Relaxed surfaces of SnCd2As2 (P-3m1)

Miller indices refer to the conventional cell with roughly a = 4.4 Å, c = 7.2 Å. A slab's termination, or an adsorbate's site, needn't be the most stable one. Unless it was free, the lattice is the bulk crystal's, which may come from another functional.

A (0001) slab (8 As, 8 Cd and 4 Sn atoms), relaxed in r2SCAN+rVV10:
20
Lattice="4.4163 0 0 0 7.6493 0 0 0 28.6417" pbc="T T F"
Sn 0 0.058 7.446
As 2.208 6.459 8.812
As 0 2.414 8.88
Cd 0 4.962 9.611
Cd 2.208 1.359 9.899
Cd 2.208 6.408 11.622
Cd 0 2.475 11.709
As 0 5.089 12.434
As 2.208 1.241 12.802
Sn 2.208 3.774 14.257
Sn 0 0.051 14.384
As 0 2.584 15.84
As 2.208 6.385 16.208
Cd 2.208 1.35 16.933
Cd 0 5.066 17.019
Cd 0 2.466 18.743
Cd 2.208 6.512 19.031
As 2.208 1.411 19.761
As 0 5.014 19.829
Sn 2.208 3.767 21.195

A (0001) slab (4 As, 4 Cd and 2 Sn atoms), relaxed in r2SCAN+rVV10:
10
Lattice="4.4163 0 0 -2.2082 3.8246 0 0 0 26.7785" pbc="T T F"
Cd 0 2.55 7.389
As 2.208 1.275 8.007
Sn 0 0 9.803
As 0 2.55 11.474
Cd 2.208 1.275 12.459
Cd 0 2.55 14.32
As 2.208 1.275 15.304
Sn 0 0 16.976
As 0 2.55 18.771
Cd 2.208 1.275 19.39

A (01-11) slab (10 As, 10 Cd and 5 Sn atoms), relaxed in r2SCAN+rVV10:
25
Lattice="4.4163 0 0 -2.2082 8.0918 0 0 0 29.8659" pbc="T T F"
Cd 2.208 4.626 7.584
As 0 6.021 7.76
Sn 0 0.191 8.341
As 2.208 2.059 8.495
Cd 0 3.558 9.296
Cd 0 6.387 10.456
As 2.208 7.887 11.155
Sn 2.208 1.876 11.415
As 0 3.918 11.96
Cd 2.208 5.389 12.546
Cd 0 0.122 13.917
As 2.208 1.525 14.623
Sn 0 3.616 14.933
As 2.208 5.706 15.243
Cd 0 7.109 15.948
Cd 2.208 1.842 17.32
As 0 3.313 17.905
Sn 2.208 5.355 18.451
As 0 7.436 18.711
Cd 0 0.844 19.41
Cd 0 3.673 20.57
As 2.208 5.172 21.371
Sn 0 7.04 21.525
As 0 1.21 22.106
Cd 2.208 2.605 22.282

A (01-12) slab (24 As, 24 Cd and 12 Sn atoms), relaxed in r2SCAN+rVV10:
60
Lattice="8.8326 0 0 0 10.4576 0 0 0 30.0278" pbc="T T F"
Sn 0 10.341 7.448
As 2.008 8.349 7.456
As 6.825 8.349 7.456
Cd 0 6.679 7.734
Cd 4.416 7.408 7.86
As 4.416 5.015 9.317
As 0 4.745 9.547
Cd 2.162 6.504 9.746
Cd 6.671 6.504 9.746
Sn 2.247 2.986 9.923
Sn 6.586 2.986 9.923
Cd 2.248 9.62 9.896
Cd 6.584 9.62 9.896
As 4.416 0.719 10.067
As 0 0.772 10.121
As 2.191 7.703 12.136
As 6.642 7.703 12.136
Cd 0 9.337 12.15
Sn 4.416 5.686 12.247
Cd 4.416 9.324 12.172
Sn 0 5.684 12.376
Cd 4.416 1.855 12.513
Cd 0 2.019 12.641
As 2.252 3.523 12.734
As 6.581 3.523 12.734
As 0 0.031 14.628
As 4.416 10.417 14.686
Cd 2.241 1.549 14.826
Cd 6.592 1.549 14.826
Sn 2.243 8.393 15.014
Sn 6.59 8.393 15.014
Cd 2.241 4.779 15.202
Cd 6.592 4.779 15.202
As 4.416 6.368 15.342
As 0 6.297 15.4
As 2.252 2.805 17.294
As 6.581 2.805 17.294
Cd 0 4.309 17.386
Cd 4.416 4.473 17.514
Sn 0 0.644 17.652
Sn 4.416 0.642 17.781
Cd 0 7.448 17.878
Cd 4.416 7.462 17.855
As 2.191 9.082 17.892
As 6.642 9.082 17.892
As 0 5.556 19.907
As 4.416 5.609 19.961
Sn 2.247 3.342 20.105
Sn 6.586 3.342 20.105
Cd 2.248 7.165 20.132
Cd 6.584 7.165 20.132
Cd 2.162 10.282 20.282
Cd 6.671 10.282 20.282
As 0 1.583 20.481
As 4.416 1.313 20.711
Cd 4.416 9.377 22.168
Cd 0 10.107 22.294
Sn 0 6.445 22.58
As 2.008 8.436 22.572
As 6.825 8.436 22.572

A (10-10) slab (16 As, 16 Cd and 8 Sn atoms), relaxed in r2SCAN+rVV10:
40
Lattice="4.4163 0 0 0 14.2617 0 0 0 29.6786" pbc="T T F"
Sn 0 0.185 7.611
As 2.208 8.794 8.237
As 2.208 1.732 8.435
Cd 2.208 4.403 8.553
Cd 2.208 11.371 8.987
As 0 5.468 9.545
Cd 0 9.382 9.474
As 0 12.705 9.726
Cd 0 2.653 9.94
Sn 2.208 7.301 10.669
Sn 2.208 0.12 11.198
Cd 0 4.661 12.162
As 0 8.844 12.207
Cd 0 11.649 12.296
As 0 1.671 12.393
As 2.208 5.484 13.521
Cd 2.208 9.77 13.508
As 2.208 12.605 13.606
Cd 2.208 2.682 13.656
Sn 0 7.174 14.652
Sn 0 14.218 15.026
Cd 2.208 4.449 16.022
As 2.208 8.787 16.073
As 2.208 1.647 16.158
Cd 2.208 11.622 16.17
As 0 5.46 17.286
Cd 0 9.744 17.382
Cd 0 2.47 17.517
As 0 12.548 17.472
Sn 2.208 7.011 18.48
Sn 2.208 14.091 19.009
Cd 0 4.478 19.738
As 0 8.687 19.952
As 0 1.663 20.134
Cd 0 12.011 20.205
Cd 2.208 10.022 20.692
Cd 2.208 2.728 21.125
As 2.208 5.399 21.243
As 2.208 12.599 21.442
Sn 0 6.946 22.068
